Relaxed structures from a DFT study of the gas-phase reaction HF + cyclo[OSiH2OSiH2] → HOSiH2OSiH2F; second reactant: a molecular model of a siloxane ring of two Si, surface modeled: silica

They can include metastable forms and fragments. Learned potentials proposed many of the starting structures.

A free molecule (1 F, 5 H, 2 O and 2 Si atoms, singlet), relaxed in ωB97X-D3(BJ):
10
pbc="F F F"
O 1.563 0.553 0.993
H 1.071 1.315 1.316
Si 1.324 0.081 -0.561
H 1.525 1.206 -1.505
H 2.267 -1.028 -0.807
O -0.214 -0.465 -0.776
Si -1.574 -0.474 0.107
H -2.741 -0.549 -0.795
H -1.558 -1.555 1.114
F -1.662 0.915 0.912

The reactants' complex (1 F, 5 H, 2 O and 2 Si atoms, singlet), relaxed in ωB97X-D3(BJ):
10
pbc="F F F"
F 0.28 2.265 -2.155
H 0.192 1.586 -1.5
O 0.042 0.383 -0.345
Si 1.13 -0.609 0.484
H 2.02 0.144 1.389
H 1.883 -1.51 -0.41
O -0.16 -1.341 1.255
Si -1.249 -0.368 0.443
H -2.001 0.552 1.319
H -2.137 -1.102 -0.48
